Relaxed structures: Ti2Rh2AsP

In Ti2Rh2AsP, every P atom was replaced by Sb or Bi. Each began in the structure of Ti2Rh2AsP, and the atoms and the lattice relaxed within its symmetry.

Ti2Rh2AsP (P-4m2), relaxed in optB86b-vdW (VASP):
{"group": "P-4m2", "cell": {"a": 4.097, "c": 5.805}, "sites": [["As", "1b", 0.5, 0.5, 0], ["P", "1d", 0, 0, 0.5], ["Rh", "2g", 0, 0.5, 0.7425], ["Ti", "1a", 0, 0, 0], ["Ti", "1c", 0.5, 0.5, 0.5]]}

Ti2Rh2AsP (P-4m2), relaxed in r2SCAN+D3(BJ) (our DFT code):
{"group": "P-4m2", "cell": {"a": 4.072, "c": 5.769}, "sites": [["As", "1b", 0.5, 0.5, 0], ["P", "1d", 0, 0, 0.5], ["Rh", "2g", 0, 0.5, 0.7427], ["Ti", "1a", 0, 0, 0], ["Ti", "1c", 0.5, 0.5, 0.5]]}

Ti2Rh2AsP (P-4m2), relaxed in HSEsol (our DFT code):
{"group": "P-4m2", "cell": {"a": 4.045, "c": 5.729}, "sites": [["As", "1b", 0.5, 0.5, 0], ["P", "1d", 0, 0, 0.5], ["Rh", "2g", 0, 0.5, 0.7432], ["Ti", "1a", 0, 0, 0], ["Ti", "1c", 0.5, 0.5, 0.5]]}

Ti2Rh2SbAs (P-4m2), relaxed in PBEsol (our DFT code):
{"group": "P-4m2", "cell": {"a": 4.203, "c": 5.96}, "sites": [["As", "1b", 0.5, 0.5, 0], ["Rh", "2g", 0, 0.5, 0.7602], ["Sb", "1d", 0, 0, 0.5], ["Ti", "1a", 0, 0, 0], ["Ti", "1c", 0.5, 0.5, 0.5]]}

Ti2Rh2SbAs (P-4m2), relaxed in HSE06 (our DFT code):
{"group": "P-4m2", "cell": {"a": 4.208, "c": 5.964}, "sites": [["As", "1b", 0.5, 0.5, 0], ["Rh", "2g", 0, 0.5, 0.7595], ["Sb", "1d", 0, 0, 0.5], ["Ti", "1a", 0, 0, 0], ["Ti", "1c", 0.5, 0.5, 0.5]]}

Ti2Rh2BiAs (P-4m2), relaxed in PBEsol (our DFT code):
{"group": "P-4m2", "cell": {"a": 4.24, "c": 6.043}, "sites": [["As", "1b", 0.5, 0.5, 0], ["Bi", "1d", 0, 0, 0.5], ["Rh", "2g", 0, 0.5, 0.7683], ["Ti", "1a", 0, 0, 0], ["Ti", "1c", 0.5, 0.5, 0.5]]}

Ti2Rh2BiAs (P-4m2), relaxed in optB86b-vdW (VASP):
{"group": "P-4m2", "cell": {"a": 4.27, "c": 6.083}, "sites": [["As", "1b", 0.5, 0.5, 0], ["Bi", "1d", 0, 0, 0.5], ["Rh", "2g", 0, 0.5, 0.7678], ["Ti", "1a", 0, 0, 0], ["Ti", "1c", 0.5, 0.5, 0.5]]}

Ti2Rh2BiAs (P-4m2), relaxed in r2SCAN+D3(BJ) (our DFT code):
{"group": "P-4m2", "cell": {"a": 4.244, "c": 6.047}, "sites": [["As", "1b", 0.5, 0.5, 0], ["Bi", "1d", 0, 0, 0.5], ["Rh", "2g", 0, 0.5, 0.7679], ["Ti", "1a", 0, 0, 0], ["Ti", "1c", 0.5, 0.5, 0.5]]}

Ti2Rh2BiAs (P-4m2), relaxed in HSEsol (our DFT code):
{"group": "P-4m2", "cell": {"a": 4.212, "c": 5.999}, "sites": [["As", "1b", 0.5, 0.5, 0], ["Bi", "1d", 0, 0, 0.5], ["Rh", "2g", 0, 0.5, 0.7673], ["Ti", "1a", 0, 0, 0], ["Ti", "1c", 0.5, 0.5, 0.5]]}

Ti2Rh2BiAs (P-4m2), relaxed in HSE06 (our DFT code):
{"group": "P-4m2", "cell": {"a": 4.244, "c": 6.044}, "sites": [["As", "1b", 0.5, 0.5, 0], ["Bi", "1d", 0, 0, 0.5], ["Rh", "2g", 0, 0.5, 0.7671], ["Ti", "1a", 0, 0, 0], ["Ti", "1c", 0.5, 0.5, 0.5]]}
